Relaxed crystal structures

Cu2Al2O5 (R-3m), relaxed in r2SCAN:
{"group": "R-3m", "cell": {"a": 3.006, "c": 34.963}, "sites": [["Cu", "6c", 0, 0, 0.3679], ["Al", "6c", 0, 0, 0.2186], ["O", "3a", 0, 0, 0], ["O", "6c", 0, 0, 0.1309], ["O", "6c", 0, 0, 0.2671]]}

Cu2Al2O5 (C2/c), relaxed in r2SCAN:
{"group": "C2/c", "cell": {"a": 16.358, "b": 4.5, "c": 5.09, "beta": 109.8}, "sites": [["Cu", "8f", 0.0608, 0.2487, 0.086], ["Al", "8f", 0.1863, 0.7235, 0.2552], ["O", "8f", 0.1211, 0.4697, 0.4215], ["O", "8f", 0.2089, 0.9515, 0.5827], ["O", "4e", 0, 0.9718, 0.25]]}

Cu2Al2O5 (P2/c), relaxed in r2SCAN:
{"group": "P2/c", "cell": {"a": 29.109, "b": 4.661, "c": 5.123, "beta": 101.61}, "sites": [["Cu", "4g", 0.0309, 0.2486, 0.0397], ["Cu", "4g", 0.0926, 0.7511, 0.1203], ["Cu", "4g", 0.1541, 0.2488, 0.2079], ["Cu", "4g", 0.2168, 0.7485, 0.3138], ["Al", "4g", 0.28, 0.2389, 0.4267], ["Al", "4g", 0.3503, 0.2599, 0.8648], ["Al", "4g", 0.4024, 0.7518, -0.0077], ["Al", "4g", 0.4746, 0.7508, 0.437], ["O", "2e", 0, 0.9936, 0.25], ["O", "4g", 0.0617, 0.4928, 0.3296], ["O", "4g", 0.1234, 0.9873, 0.4135], ["O", "4g", 0.1853, 0.4763, 0.5067], ["O", "4g", 0.248, 0.9609, 0.6235], ["O", "4g", 0.2913, 0.4291, 0.7593], ["O", "4g", 0.3384, 0.9145, 0.0089], ["O", "4g", 0.3771, 0.4438, 0.1783], ["O", "4g", 0.4145, 0.9034, 0.3519], ["O", "4g", 0.4622, 0.4034, 0.5757], ["O", "2f", 0.5, 0.9421, 0.75]]}

Cu2Al2O5 (P2/c), relaxed in r2SCAN:
{"group": "P2/c", "cell": {"a": 7.2, "b": 5.619, "c": 4.883, "beta": 95.57}, "sites": [["Cu", "4g", 0.1635, 0.8519, 0.0677], ["Al", "2f", 0.5, 0.1277, 0.25], ["Al", "2f", 0.5, 0.6161, 0.25], ["O", "4g", 0.3604, 0.8739, 0.3851], ["O", "4g", 0.3617, 0.3646, 0.4059], ["O", "2e", 0, 0.0624, 0.25]]}

Cu2Al2O5 (Pna21), relaxed in r2SCAN:
{"group": "Pna2_1", "cell": {"a": 9.982, "b": 2.878, "c": 11.636}, "sites": [["Al", "4a", 0.2189, 0.2183, 0], ["Al", "4a", 0.0316, 0.2211, 0.3345], ["Cu", "4a", 0.9938, 0.6789, 0.1072], ["Cu", "4a", 0.2578, 0.6672, 0.226], ["O", "4a", 0.1572, 0.7149, 0.3733], ["O", "4a", 0.3127, 0.71, 0.0635], ["O", "4a", 0.1256, 0.2549, 0.1652], ["O", "4a", 0.4389, 0.7817, 0.2695], ["O", "4a", 0.4069, 0.2418, 0.4598]]}

Cu2Al2O5 (C2/m), relaxed in r2SCAN:
{"group": "C2/m", "cell": {"a": 22.765, "b": 2.901, "c": 5.683, "beta": 108.65}, "sites": [["Cu", "4i", 0.0598, 0, 0.9623], ["Cu", "4i", 0.0636, 0.5, 0.4801], ["Al", "4i", 0.1774, 0.5, 0.2887], ["Al", "4i", 0.1967, 0, 0.8122], ["O", "4i", 0.0222, 0, 0.2499], ["O", "4i", 0.1064, 0, 0.7104], ["O", "4i", 0.1337, 0, 0.2275], ["O", "4i", 0.2068, 0.5, 0.6122], ["O", "4i", 0.2093, 0.5, 0.0444]]}

Cu2Al2O5 (P2/m), relaxed in r2SCAN:
{"group": "P2/m", "cell": {"a": 43.908, "b": 2.902, "c": 5.643, "beta": 95.35}, "sites": [["Cu", "2m", 0.0299, 0, 0.9121], ["Cu", "2m", 0.0896, 0, 0.7361], ["Cu", "2m", 0.1495, 0, 0.5631], ["Cu", "2m", 0.2087, 0, 0.3824], ["Cu", "2n", 0.0299, 0.5, 0.4119], ["Cu", "2n", 0.0898, 0.5, 0.2361], ["Cu", "2n", 0.1497, 0.5, 0.0592], ["Cu", "2n", 0.2113, 0.5, 0.894], ["Al", "2n", 0.2671, 0.5, 0.599], ["Al", "2m", 0.2771, 0, 0.0998], ["Al", "2m", 0.3451, 0, 0.8933], ["Al", "2n", 0.3283, 0.5, 0.3854], ["Al", "2m", 0.3933, 0, 0.4285], ["Al", "2n", 0.4104, 0.5, 0.9273], ["Al", "2n", 0.4761, 0.5, 0.733], ["Al", "2m", 0.4587, 0, 0.233], ["O", "2m", 0.0126, 0, 0.2138], ["O", "2m", 0.0724, 0, 0.0383], ["O", "2m", 0.1319, 0, 0.864], ["O", "2m", 0.191, 0, 0.7], ["O", "2m", 0.0471, 0, 0.6102], ["O", "2m", 0.1071, 0, 0.4345], ["O", "2m", 0.1672, 0, 0.2577], ["O", "2m", 0.232, 0, 0.0886], ["O", "2m", 0.2459, 0, 0.5717], ["O", "2n", 0.2802, 0.5, 0.8976], ["O", "2n", 0.2844, 0.5, 0.3289], ["O", "2m", 0.326, 0, 0.6036], ["O", "2m", 0.3245, 0, 0.1521], ["O", "2n", 0.3708, 0.5, 0.405], ["O", "2n", 0.3678, 0.5, 0.9165], ["O", "2m", 0.4115, 0, 0.7186], ["O", "2m", 0.4145, 0, 0.1714], ["O", "2n", 0.4579, 0.5, 0.4423], ["O", "2n", 0.4547, 0.5, 0.9895], ["O", "2m", 0.4986, 0, 0.7584]]}

Cu2Al2O5 (P-1), relaxed in r2SCAN:
{"group": "P-1", "cell": {"a": 10.577, "b": 2.909, "c": 5.932, "alpha": 102.12, "beta": 97.55, "gamma": 85.85}, "sites": [["Cu", "2i", 0.125, -0.0354, 0.9132], ["Cu", "2i", 0.1111, 0.5219, 0.4041], ["Al", "2i", 0.3464, 0.0543, 0.587], ["Al", "2i", 0.399, 0.3412, 0.1129], ["O", "2i", 0.0525, 0.9514, 0.2011], ["O", "2i", 0.1793, 0.0903, 0.619], ["O", "2i", 0.2973, 0.8329, 0.0224], ["O", "2i", 0.4715, 0.1736, 0.8182], ["O", "2i", 0.3632, 0.48, 0.4231]]}

Cu2Al2O5 (C2/m), relaxed in r2SCAN:
{"group": "C2/m", "cell": {"a": 21.955, "b": 2.901, "c": 5.682, "beta": 100.72}, "sites": [["Cu", "4i", 0.0598, 0, 0.1573], ["Cu", "4i", 0.4364, 0, 0.353], ["Al", "4i", 0.1967, 0, 0.5811], ["Al", "4i", 0.3226, 0, 0.9338], ["O", "4i", 0.0222, 0, 0.7945], ["O", "4i", 0.1064, 0, 0.5024], ["O", "4i", 0.1337, 0, 0.0399], ["O", "4i", 0.2907, 0, 0.6259], ["O", "4i", 0.2932, 0, 0.1987]]}

Cu2Al2O5 (P-1), relaxed in r2SCAN:
{"group": "P-1", "cell": {"a": 41.493, "b": 2.905, "c": 6.02, "alpha": 102.81, "beta": 89.95, "gamma": 89.66}, "sites": [["Cu", "2i", 0.0295, 0.0415, 0.8776], ["Cu", "2i", 0.0885, 0.1245, 0.6337], ["Cu", "2i", 0.1472, 0.207, 0.3886], ["Cu", "2i", 0.2083, 0.2345, 0.1523], ["Cu", "2i", 0.0295, 0.5414, 0.3777], ["Cu", "2i", 0.0885, 0.6242, 0.1327], ["Cu", "2i", 0.1482, 0.703, 0.8905], ["Cu", "2i", 0.2053, 0.7912, 0.6478], ["Al", "2i", 0.2637, 0.3657, 0.7737], ["Al", "2i", 0.2773, 0.6558, 0.2903], ["Al", "2i", 0.3413, 0.2773, 0.5384], ["Al", "2i", 0.3268, 0.006, 0.0125], ["Al", "2i", 0.3952, 0.4936, -0.0017], ["Al", "2i", 0.41, 0.7653, 0.5263], ["Al", "2i", 0.4732, 0.3918, 0.7707], ["Al", "2i", 0.4582, 0.1205, 0.243], ["O", "2i", 0.0164, 0.9585, 0.179], ["O", "2i", 0.0753, 0.0414, 0.9346], ["O", "2i", 0.1342, 0.1234, 0.6933], ["O", "2i", 0.0426, 0.1242, 0.5763], ["O", "2i", 0.1016, 0.2069, 0.3312], ["O", "2i", 0.1624, 0.2827, 0.0866], ["O", "2i", 0.192, 0.2058, 0.4549], ["O", "2i", 0.2218, 0.3745, 0.8498], ["O", "2i", 0.2518, 0.1315, 0.2245], ["O", "2i", 0.2947, 0.4952, 0.98], ["O", "2i", 0.2678, 0.7892, 0.6066], ["O", "2i", 0.3826, 0.2426, 0.472], ["O", "2i", 0.3541, 0.5291, 0.0678], ["O", "2i", 0.3108, 0.1587, 0.3233], ["O", "2i", 0.3341, 0.8521, 0.6982], ["O", "2i", 0.4255, 0.611, 0.2158], ["O", "2i", 0.4021, 0.9189, 0.8386], ["O", "2i", 0.4428, 0.2748, 0.5536], ["O", "2i", 0.4662, 0.9666, 0.9305], ["O", "2i", 0.4856, 0.6435, 0.2978]]}

Cu2Al2O5 (C2/m), relaxed in r2SCAN:
{"group": "C2/m", "cell": {"a": 20.676, "b": 2.862, "c": 5.906, "beta": 95.08}, "sites": [["Cu", "4i", 0.0622, 0, 0.9036], ["Cu", "4i", 0.0643, 0.5, 0.4086], ["Al", "4i", 0.1912, 0.5, 0.1043], ["Al", "4i", 0.1959, 0, 0.6069], ["O", "4i", 0.0249, 0, 0.2165], ["O", "4i", 0.1055, 0, 0.6061], ["O", "4i", 0.1426, 0, 0.0692], ["O", "4i", 0.2226, 0.5, 0.826], ["O", "4i", 0.2031, 0.5, 0.4101]]}

Cu2Al2O5 (P2/c), relaxed in r2SCAN:
{"group": "P2/c", "cell": {"a": 21.245, "b": 2.905, "c": 11.693, "beta": 98.77}, "sites": [["Cu", "4g", 0.0591, 0.0377, 0.3253], ["Cu", "4g", 0.0611, 0.5076, 0.5729], ["Cu", "4g", 0.1767, 0.3379, 0.7245], ["Cu", "4g", 0.1836, 0.0708, 0.4737], ["Al", "4g", 0.2935, 0.2051, 0.1925], ["Al", "4g", 0.3197, 0.285, 0.9408], ["Al", "4g", 0.4179, 0.2424, 0.6059], ["Al", "4g", 0.4465, 0.2568, 0.351], ["O", "4g", 0.0296, -0.0049, 0.1601], ["O", "4g", 0.0939, -0.0106, 0.9884], ["O", "4g", 0.1465, 0.1596, 0.3106], ["O", "4g", 0.2107, 0.1707, 0.1335], ["O", "4g", 0.2689, 0.2115, 0.4581], ["O", "4g", 0.3018, 0.2939, 0.778], ["O", "4g", 0.3542, 0.2566, 0.105], ["O", "4g", 0.3862, 0.2429, 0.4424], ["O", "4g", 0.4324, 0.2429, 0.7672], ["O", "4g", 0.4721, 0.2571, 0.0932]]}
